Relaxed structures from a DFT study of interstitial Ni at the threading screw (c-type) dislocation in GaN (P63mc)

They can include metastable forms and reference structures, such as a clean host or a free molecule. Learned potentials proposed many of the starting structures, and made any amorphous part.

The defect in the dipole's cell (Ga336N336Ni), relaxed in r2SCAN:
673
Lattice="17.5781 -19.2567 2.5678 20.6375 19.2567 -2.5087 0 0 10.3674" pbc="T T T"
N 16.97 10.526 -1.351
N 15.39 13.284 -1.415
N 23.317 10.56 -1.299
N 24.9 13.327 -1.287
N 20.146 10.543 -1.247
N 18.561 13.296 -1.2
N 21.73 13.318 -1.162
N 20.135 16.074 -0.951
N 23.302 16.09 -0.988
Ga 13.748 8.692 -0.931
Ga 26.521 8.729 -0.87
Ga 15.348 11.44 -0.818
Ga 15.341 5.946 -0.666
Ga 24.918 5.986 -0.661
Ga 16.941 8.695 -0.692
Ga 23.329 8.725 -0.66
Ga 24.927 11.476 -0.724
Ga 20.136 8.709 -0.6
Ga 18.541 11.446 -0.627
Ga 21.734 11.465 -0.597
Ga 16.948 14.185 -0.588
Ga 18.538 5.959 -0.513
Ga 21.73 5.973 -0.509
Ga 20.136 14.203 -0.465
Ga 23.327 14.219 -0.507
Ga 16.947 3.211 -0.332
Ga 20.135 3.222 -0.281
Ga 23.316 3.236 -0.342
N 4.251 3.241 -0.248
Ga 18.54 16.947 -0.249
Ga 21.717 16.96 -0.223
Ga 12.193 0.462 0.018
Ga 15.376 0.467 -0.011
Ga 18.554 0.469 -0.001
Ga 21.716 0.478 0.004
Ga 24.85 0.492 -0.022
N 7.495 3.23 0.057
N 32.842 3.31 0.062
N 9.262 0.39 0.233
Ga 2.636 2.288 0.237
Ga 23.366 -2.274 0.362
N 30.898 0.816 0.388
Ga 5.83 2.286 0.354
Ga 34.445 2.273 0.424
Ga 13.82 -2.282 0.482
N 9.051 5.948 0.495
N 31.227 5.996 0.527
Ga 26.547 -2.26 0.585
N 10.618 8.702 0.681
Ga 24.968 -5.032 0.759
N 8.947 -3.144 0.781
N 10.737 3.213 0.802
N 29.49 3.343 0.766
N 29.652 8.749 0.762
N 7.431 -5.924 0.928
Ga 12.241 -5.02 0.915
Ga 10.632 -2.241 0.941
Ga 9.05 2.385 0.87
Ga 31.262 2.607 0.904
Ga 7.394 5.031 0.869
Ga 32.903 5.099 0.9
N 12.219 5.943 0.962
N 28.018 6.028 0.963
N 13.789 8.696 1.025
N 31.416 -3.199 1.1
Ga 8.985 7.777 1.14
N 26.468 8.757 1.085
N 15.386 11.444 1.135
Ga 10.649 -7.766 1.156
Ga 28.138 -5.034 1.156
N 24.893 11.505 1.231
N 5.818 -3.164 1.32
N 15.367 5.919 1.29
N 24.876 5.98 1.292
N 16.96 8.686 1.261
N 23.303 8.73 1.293
N 18.554 11.456 1.326
Ga 29.738 -7.801 1.422
Ga 9.063 -4.982 1.371
Ga 29.76 -2.282 1.444
Ni 29.605 0.086 1.443
N 13.794 3.137 1.432
N 26.426 3.233 1.358
Ga 10.581 5.023 1.384
Ga 29.658 5.129 1.389
N 18.544 5.933 1.441
N 21.717 5.952 1.444
N 20.134 8.704 1.353
N 21.723 11.481 1.356
N 16.981 14.211 1.363
N 23.309 14.254 1.448
Ga 7.478 -7.768 1.512
N 34.552 -3.198 1.501
Ga 12.161 7.785 1.524
N 20.141 14.232 1.488
Ga 31.335 -5.06 1.647
N 16.962 3.166 1.625
N 23.299 3.194 1.613
Ga 28.096 7.846 1.577
Ga 13.752 10.536 1.628
N 7.165 -0.372 1.664
N 27.826 0.439 1.683
N 20.135 3.182 1.674
Ga 26.516 10.583 1.731
N 18.557 16.989 1.705
N 21.719 17 1.731
Ga 5.879 -5.03 1.791
N 4.174 -0.392 1.808
Ga 26.499 5.094 1.845
Ga 15.343 7.781 1.829
Ga 15.361 13.262 1.816
Ga 7.4 -2.252 1.892
N 1.048 -0.413 1.857
N 33.039 -0.418 1.857
N 36.128 -0.419 1.92
N 15.402 0.395 1.944
N 24.857 0.421 1.933
Ga 28.028 2.338 1.897
Ga 13.747 5.026 1.86
Ga 24.918 7.827 1.862
Ga 16.947 10.526 1.879
Ga 23.33 10.565 1.932
Ga 24.928 13.323 1.943
N 12.245 0.29 1.973
N 18.565 0.419 1.954
N 21.723 0.427 1.959
Ga 12.225 2.22 2.05
Ga 18.54 7.789 1.991
Ga 21.732 7.806 2.003
Ga 20.14 10.542 1.984
Ga 18.547 13.276 2.029
Ga 32.946 -2.317 2.142
Ga 16.943 5.041 2.091
Ga 23.322 5.066 2.089
Ga 21.736 13.3 2.068
Ga 4.256 -2.281 2.191
N 2.626 2.351 2.193
Ga 20.136 5.052 2.16
Ga 23.327 16.056 2.24
N 15.395 -16.03 2.336
N 18.613 -16.022 2.261
N 17.007 -2.337 2.274
N 20.192 -2.329 2.252
N 23.383 -2.331 2.321
Ga 8.806 0.345 2.308
Ga 15.373 2.288 2.312
Ga 24.9 2.319 2.277
N 5.808 2.38 2.303
Ga 20.135 16.035 2.277
N 13.831 -2.36 2.434
Ga 18.551 2.3 2.391
Ga 21.729 2.309 2.39
N 34.454 2.346 2.385
N 17.006 -13.287 2.518
N 20.214 -13.286 2.515
N 18.608 -5.072 2.48
N 21.802 -5.072 2.521
N 18.61 -10.549 2.611
N 17.012 -7.808 2.634
N 20.21 -7.811 2.613
N 15.416 -5.078 2.586
N 26.596 -2.34 2.555
Ga 2.618 0.462 2.594
Ga 5.723 0.474 2.587
N 13.815 -13.252 2.682
N 23.425 -13.291 2.689
N 21.814 -10.55 2.681
N 15.413 -10.538 2.698
N 23.409 -7.809 2.743
N 24.997 -5.064 2.714
Ga 16.99 -0.454 2.696
Ga 20.151 -0.449 2.695
Ga 23.303 -0.439 2.713
Ga 26.44 -0.424 2.723
Ga 34.569 0.436 2.705
Ga 37.694 0.452 2.676
Ga 31.583 0.601 2.653
Ga 17.019 -16.973 2.816
N 13.814 -7.809 2.806
Ga 13.838 -0.458 2.751
N 8.966 2.272 2.826
N 31.271 2.512 2.818
N 7.423 5.059 2.822
N 25.015 -10.554 2.907
N 12.204 -10.523 2.934
N 12.23 -5.087 2.867
N 10.677 -2.419 2.901
N 32.871 5.122 2.856
N 26.6 -7.801 3.017
Ga 18.604 -3.204 2.972
Ga 21.783 -3.199 3
Ga 4.207 3.213 2.979
Ga 15.424 -14.221 3.149
Ga 18.611 -14.221 3.069
Ga 21.795 -14.221 3.149
N 10.609 -7.762 3.113
N 28.195 -5.048 3.113
Ga 15.437 -3.209 3.067
Ga 10.715 -0.533 3.107
N 9.031 7.764 3.097
Ga 17.019 -11.468 3.249
Ga 20.202 -11.467 3.242
Ga 17.024 -5.958 3.205
Ga 20.201 -5.956 3.176
Ga 24.97 -3.182 3.157
Ga 18.612 -8.713 3.259
Ga 21.794 -8.712 3.317
Ga 23.381 -5.952 3.295
N 9.009 -4.986 3.332
Ga 7.379 3.18 3.27
Ga 32.933 3.261 3.327
N 10.627 4.97 3.346
N 29.633 5.081 3.341
Ga 23.384 -11.47 3.398
Ga 13.841 -11.44 3.412
Ga 15.434 -8.709 3.352
N 29.782 -7.796 3.379
Ga 13.852 -5.968 3.391
Ga 12.3 -3.237 3.368
N 29.894 -2.406 3.39
Ga 24.972 -8.714 3.524
N 7.431 -7.745 3.469
N 12.204 7.749 3.482
N 28.065 7.817 3.533
Ga 12.24 -8.691 3.587
Ga 26.552 -5.95 3.578
N 31.404 -5.069 3.598
Ga 28.164 -3.195 3.637
N 13.791 10.523 3.583
Ga 10.651 -11.438 3.715
Ga 10.655 -5.926 3.737
N 5.845 -4.976 3.749
Ga 8.979 5.924 3.72
N 26.486 10.574 3.686
Ga 28.148 -8.715 3.85
N 27.978 2.313 3.838
N 13.794 4.984 3.818
N 26.46 5.065 3.8
Ga 31.297 5.972 3.751
N 15.376 7.76 3.784
N 24.893 7.812 3.817
N 16.968 10.528 3.832
N 15.384 13.291 3.767
Ga 9.062 -8.679 3.921
N 7.429 -2.169 3.851
Ga 29.666 3.239 3.925
N 18.553 7.776 3.944
Ga 10.572 8.695 3.909
N 20.144 10.545 3.936
N 23.314 10.564 3.886
N 24.897 13.332 3.898
Ga 29.74 -5.962 3.999
Ga 9.08 -3.161 3.986
Ga 29.808 -0.562 3.956
N 12.239 2.177 3.994
Ga 10.563 3.137 3.995
N 16.964 5.01 4.045
N 23.304 5.04 4.043
N 21.726 7.792 3.956
Ga 29.702 8.733 3.991
N 18.558 13.299 3.982
N 21.727 13.321 4.022
N 32.997 -2.283 4.084
N 4.258 -2.232 4.147
N 20.137 5.025 4.113
Ga 7.478 -5.923 4.157
N 24.877 2.286 4.232
Ga 12.152 5.929 4.19
Ga 28.104 5.992 4.202
N 20.125 16.078 4.233
N 23.298 16.092 4.196
Ga 31.368 -3.275 4.338
N 15.379 2.246 4.266
N 18.553 2.263 4.346
N 21.723 2.273 4.344
Ga 13.748 8.694 4.253
Ga 26.517 8.739 4.316
Ga 15.346 11.444 4.364
Ga 5.898 -3.174 4.546
N 2.654 0.502 4.546
N 5.852 0.536 4.519
Ga 15.342 5.947 4.518
Ga 24.915 5.995 4.524
Ga 16.94 8.697 4.491
Ga 23.326 8.729 4.525
Ga 24.924 11.48 4.461
N 16.969 -0.492 4.65
N 20.147 -0.485 4.649
N 37.692 0.491 4.63
Ga 26.5 3.27 4.59
Ga 20.135 8.711 4.584
Ga 18.54 11.447 4.556
Ga 21.732 11.467 4.587
Ga 16.944 14.187 4.59
Ga 34.536 -3.248 4.725
N 13.771 -0.508 4.707
N 23.302 -0.484 4.668
N 26.406 -0.478 4.683
N 31.383 0.424 4.655
N 34.533 0.48 4.66
Ga 13.74 3.199 4.655
Ga 18.538 5.96 4.671
Ga 21.729 5.975 4.675
Ga 20.132 14.206 4.719
Ga 23.324 14.221 4.677
N 17.017 -16.916 4.773
Ga 28.026 0.52 4.846
Ga 23.321 3.241 4.84
N 18.592 -3.228 4.927
Ga 7.508 -0.403 4.904
N 4.252 3.24 4.935
Ga 16.948 3.212 4.852
Ga 20.138 3.223 4.903
Ga 18.527 16.946 4.94
N 18.609 -14.173 5.024
N 15.387 -3.231 5.022
N 21.794 -3.228 4.957
Ga 4.264 -0.45 5.044
Ga 21.711 16.962 4.961
N 15.412 -14.174 5.105
N 21.803 -14.167 5.102
N 20.206 -5.967 5.13
N 25.004 -3.227 5.118
Ga 1.071 -0.465 5.089
Ga 32.939 -0.525 5.077
N 10.462 -0.404 5.088
N 17.008 -11.439 5.203
N 20.209 -11.439 5.195
N 18.608 -8.703 5.212
N 17.002 -5.965 5.159
Ga 36.114 -0.485 5.157
Ga 12.194 0.463 5.203
Ga 15.378 0.468 5.173
Ga 18.558 0.47 5.184
Ga 21.727 0.48 5.19
Ga 24.873 0.511 5.157
N 7.495 3.228 5.241
N 15.406 -8.695 5.306
N 21.811 -8.708 5.271
N 13.794 -5.958 5.347
N 23.411 -5.97 5.251
N 12.163 -3.203 5.331
N 32.853 3.232 5.274
N 23.41 -11.451 5.351
N 13.813 -11.421 5.366
N 9.262 0.39 5.418
Ga 2.639 2.287 5.421
Ga 18.612 -16.048 5.489
N 12.2 -8.69 5.544
N 25.012 -8.723 5.48
N 26.612 -5.966 5.535
Ga 17.001 -2.283 5.504
Ga 20.186 -2.281 5.48
Ga 23.372 -2.269 5.546
Ga 5.83 2.286 5.538
Ga 15.434 -16.054 5.553
N 28.252 -3.183 5.599
Ga 34.49 2.257 5.609
Ga 17.02 -13.298 5.747
Ga 20.198 -13.295 5.744
N 10.611 -11.441 5.671
N 10.589 -5.928 5.696
Ga 18.607 -5.034 5.711
Ga 13.821 -2.281 5.666
Ga 26.557 -2.254 5.748
N 9.051 5.945 5.679
N 31.242 5.968 5.708
Ga 18.61 -10.543 5.842
N 28.197 -8.732 5.807
Ga 20.203 -7.789 5.843
Ga 15.424 -5.035 5.817
Ga 21.791 -5.033 5.75
Ga 13.856 -13.27 5.919
Ga 23.378 -13.303 5.915
Ga 15.433 -10.533 5.931
Ga 21.793 -10.545 5.91
N 9.02 -8.688 5.877
Ga 17.02 -7.786 5.866
Ga 24.971 -5.025 5.944
Ga 31.298 2.243 5.886
N 29.628 3.195 5.887
N 10.618 8.694 5.865
N 29.66 8.733 5.947
Ga 13.834 -7.783 6.037
Ga 23.386 -7.791 5.972
N 29.793 -5.962 5.956
N 8.946 -3.142 5.965
N 10.737 3.211 5.986
Ga 24.977 -10.558 6.134
N 7.43 -5.92 6.113
Ga 12.242 -5.018 6.099
Ga 10.633 -2.24 6.125
Ga 9.05 2.383 6.053
Ga 7.393 5.029 6.053
Ga 32.889 5.037 6.088
N 12.22 5.939 6.146
Ga 12.243 -10.529 6.163
Ga 26.563 -7.792 6.242
N 28.078 5.958 6.157
N 13.792 8.687 6.208
Ga 10.65 -7.761 6.341
Ga 28.144 -5.016 6.323
N 31.381 -3.178 6.275
Ga 8.983 7.773 6.323
N 26.489 8.73 6.271
N 15.394 11.423 6.317
N 16.965 8.677 6.445
N 24.902 11.495 6.415
N 5.816 -3.162 6.504
N 26.51 3.165 6.549
N 15.37 5.915 6.474
N 24.907 5.951 6.479
N 20.141 8.696 6.537
N 23.316 8.717 6.478
N 18.562 11.443 6.508
N 21.73 11.474 6.54
N 16.998 14.18 6.543
Ga 29.738 -7.797 6.606
Ga 9.063 -4.979 6.555
Ga 29.713 -2.258 6.65
N 13.797 3.134 6.616
Ga 10.581 5.021 6.568
Ga 29.725 5.01 6.551
N 18.55 5.927 6.625
N 21.731 5.942 6.629
N 23.314 14.25 6.631
Ga 7.477 -7.764 6.696
N 34.542 -3.195 6.677
Ga 12.162 7.78 6.708
N 20.147 14.228 6.672
Ga 31.327 -5.045 6.828
N 7.163 -0.371 6.849
N 28.23 0.345 6.843
N 16.967 3.163 6.809
N 23.333 3.178 6.798
Ga 28.118 7.802 6.756
Ga 13.756 10.525 6.811
N 20.149 3.176 6.858
Ga 26.525 10.566 6.913
N 18.564 16.984 6.894
N 21.724 17 6.914
Ga 5.877 -5.028 6.975
N 1.032 -0.412 7.043
N 4.168 -0.391 6.993
N 32.901 -0.411 7.048
Ga 28.152 2.28 7.044
Ga 13.749 5.024 7.044
Ga 26.534 5.049 7.024
Ga 15.346 7.776 7.012
Ga 24.932 7.807 7.046
Ga 15.376 13.235 6.998
Ga 7.399 -2.251 7.076
N 36.08 -0.42 7.114
N 15.407 0.394 7.128
N 18.578 0.417 7.138
N 21.76 0.422 7.145
N 24.954 0.407 7.115
Ga 16.954 10.514 7.063
Ga 23.337 10.556 7.115
Ga 24.933 13.317 7.126
N 29.507 -0.34 7.19
N 12.247 0.289 7.158
Ga 12.227 2.218 7.234
Ga 18.545 7.783 7.175
Ga 21.741 7.797 7.187
Ga 20.148 10.533 7.168
Ga 18.562 13.259 7.214
Ga 32.924 -2.333 7.296
Ga 16.947 5.038 7.275
Ga 20.144 5.047 7.344
Ga 23.338 5.054 7.273
Ga 21.742 13.295 7.252
N 18.618 -16.021 7.444
Ga 4.253 -2.279 7.375
N 20.2 -2.33 7.435
N 2.622 2.351 7.377
Ga 23.331 16.054 7.423
N 15.412 -16.026 7.512
N 17.01 -2.338 7.458
N 23.401 -2.333 7.505
Ga 8.805 0.345 7.493
Ga 15.376 2.286 7.496
Ga 24.941 2.305 7.466
N 5.806 2.38 7.487
Ga 20.144 16.033 7.462
N 13.833 -2.361 7.617
Ga 18.559 2.298 7.575
Ga 21.747 2.305 7.574
N 34.45 2.337 7.568
N 17.006 -13.287 7.702
N 20.214 -13.286 7.699
N 18.609 -5.072 7.664
N 21.803 -5.07 7.705
N 26.635 -2.384 7.723
N 18.609 -10.549 7.795
N 17.01 -7.811 7.818
N 20.209 -7.81 7.796
N 15.416 -5.079 7.77
Ga 31.342 0.45 7.823
Ga 2.608 0.461 7.778
Ga 5.72 0.475 7.771
N 13.805 -13.279 7.873
N 23.424 -13.294 7.872
N 21.813 -10.551 7.864
N 15.408 -10.546 7.884
N 23.407 -7.811 7.927
N 24.998 -5.069 7.899
Ga 13.841 -0.459 7.935
Ga 16.997 -0.454 7.879
Ga 26.542 -0.465 7.872
Ga 20.17 -0.449 7.877
Ga 23.352 -0.442 7.896
Ga 34.492 0.434 7.876
Ga 37.667 0.451 7.857
N 31.243 2.329 7.935
Ga 17.029 -16.975 7.999
N 13.812 -7.813 7.991
N 8.964 2.271 8.01
N 7.421 5.059 8.006
N 32.846 5.072 8.036
N 25.012 -10.563 8.089
N 12.203 -10.533 8.119
N 12.231 -5.089 8.051
N 10.678 -2.421 8.085
N 26.592 -7.825 8.197
Ga 18.609 -3.203 8.156
Ga 21.792 -3.196 8.184
Ga 4.204 3.212 8.163
Ga 15.427 -14.225 8.336
Ga 18.612 -14.221 8.254
Ga 21.794 -14.222 8.333
N 10.61 -7.768 8.298
N 28.18 -5.125 8.281
Ga 15.439 -3.209 8.25
Ga 24.985 -3.183 8.345
Ga 10.715 -0.534 8.291
N 9.029 7.763 8.281
Ga 17.018 -11.469 8.434
Ga 20.201 -11.467 8.426
Ga 18.612 -8.713 8.443
Ga 17.024 -5.959 8.389
Ga 20.202 -5.955 8.359
Ga 15.431 -8.714 8.537
Ga 21.792 -8.712 8.501
Ga 23.379 -5.953 8.478
N 9.011 -4.989 8.516
Ga 7.378 3.179 8.454
Ga 32.867 3.189 8.463
N 10.626 4.969 8.529
N 29.64 4.998 8.516
Ga 13.834 -11.459 8.597
Ga 23.381 -11.474 8.581
N 29.784 -7.817 8.562
Ga 13.852 -5.971 8.575
Ga 12.3 -3.239 8.551
N 29.883 -2.61 8.58
Ga 24.965 -8.726 8.708
N 7.435 -7.753 8.653
N 12.203 7.748 8.666
N 28.071 7.793 8.711
Ga 12.24 -8.7 8.772
Ga 26.537 -5.984 8.762
N 31.422 -5.118 8.779
Ga 28.143 -3.311 8.842
N 13.792 10.52 8.767
Ga 10.654 -11.463 8.899
Ga 10.655 -5.931 8.92
N 5.847 -4.98 8.933
Ga 8.978 5.923 8.903
Ga 31.284 5.942 8.933
N 26.49 10.565 8.867
Ga 28.146 -8.725 9.033
N 7.431 -2.17 9.035
N 27.961 2.229 9.016
N 13.793 4.983 9.002
N 26.464 5.037 8.977
N 15.376 7.759 8.968
N 24.898 7.801 8.999
Ga 9.065 -8.692 9.104
N 18.554 7.774 9.128
N 21.728 7.789 9.14
Ga 10.571 8.693 9.093
Ga 29.748 -5.987 9.182
Ga 9.08 -3.163 9.169
N 33.041 -2.364 9.237
Ga 29.593 -0.86 9.198
N 12.238 2.176 9.178
Ga 10.562 3.136 9.179
Ga 29.629 3.173 9.185
N 16.964 5.009 9.229
N 23.305 5.034 9.226
Ga 29.701 8.723 9.173
Ga 7.48 -5.929 9.34
N 4.26 -2.233 9.331
N 20.137 5.024 9.297
N 15.377 2.246 9.45
N 24.867 2.267 9.417
Ga 12.152 5.928 9.374
Ga 28.106 5.968 9.376
Ga 31.402 -3.332 9.528
N 18.551 2.263 9.529
N 21.718 2.271 9.527
Ga 5.9 -3.176 9.729
N 31.338 -0.05 9.72
N 2.654 0.503 9.729
N 5.852 0.537 9.702
N 16.965 -0.493 9.832
N 20.139 -0.488 9.829
N 23.282 -0.493 9.844
N 26.338 -0.542 9.813
N 34.516 0.486 9.827
N 37.691 0.494 9.809
Ga 13.738 3.199 9.839
Ga 26.49 3.252 9.774
Ga 34.565 -3.292 9.909
N 13.77 -0.509 9.89
N 17.009 -16.918 9.957
N 18.589 -3.23 10.11
N 21.789 -3.232 10.14
Ga 7.508 -0.403 10.087
Ga 27.906 0.502 10.073
N 18.605 -14.176 10.208
N 15.386 -3.233 10.206
Ga 4.265 -0.45 10.226
N 15.406 -14.184 10.291
N 21.801 -14.168 10.286
N 17 -5.968 10.342
N 20.203 -5.969 10.313
N 24.998 -3.236 10.305
Ga 33.031 -0.642 10.256
Ga 1.071 -0.463 10.27
Ga 36.114 -0.477 10.332
N 10.462 -0.405 10.271
N 17.005 -11.444 10.387
N 20.206 -11.441 10.379
N 18.606 -8.706 10.395
N 23.407 -5.974 10.434
N 23.408 -11.453 10.535
N 13.804 -11.44 10.55
N 15.403 -8.703 10.49
N 21.809 -8.71 10.454
N 13.793 -5.962 10.531
N 12.163 -3.205 10.515
Ga 15.42 -16.064 10.745
Ga 18.605 -16.051 10.673
N 12.197 -8.7 10.728
N 25.009 -8.727 10.665
N 26.606 -5.978 10.722
Ga 17 -2.285 10.687
Ga 20.183 -2.282 10.663
N 28.223 -3.22 10.807
Ga 17.014 -13.302 10.931
Ga 20.195 -13.297 10.928
N 10.606 -11.466 10.856
N 10.589 -5.932 10.879
Ga 18.605 -5.036 10.894
Ga 21.789 -5.036 10.934
Ga 18.607 -10.545 11.026
N 28.195 -8.735 10.991
Ga 17.017 -7.79 11.049
Ga 20.2 -7.791 11.027
Ga 15.422 -5.037 11.001
Ga 13.834 -13.298 11.093
Ga 23.376 -13.305 11.099
Ga 15.425 -10.543 11.112
Ga 21.791 -10.546 11.094
N 9.02 -8.697 11.06
N 29.792 -5.967 11.142
Ga 13.832 -7.788 11.221
Ga 23.384 -7.794 11.156
Ga 24.976 -10.56 11.319
Ga 12.237 -10.542 11.345
Ga 26.56 -7.798 11.429
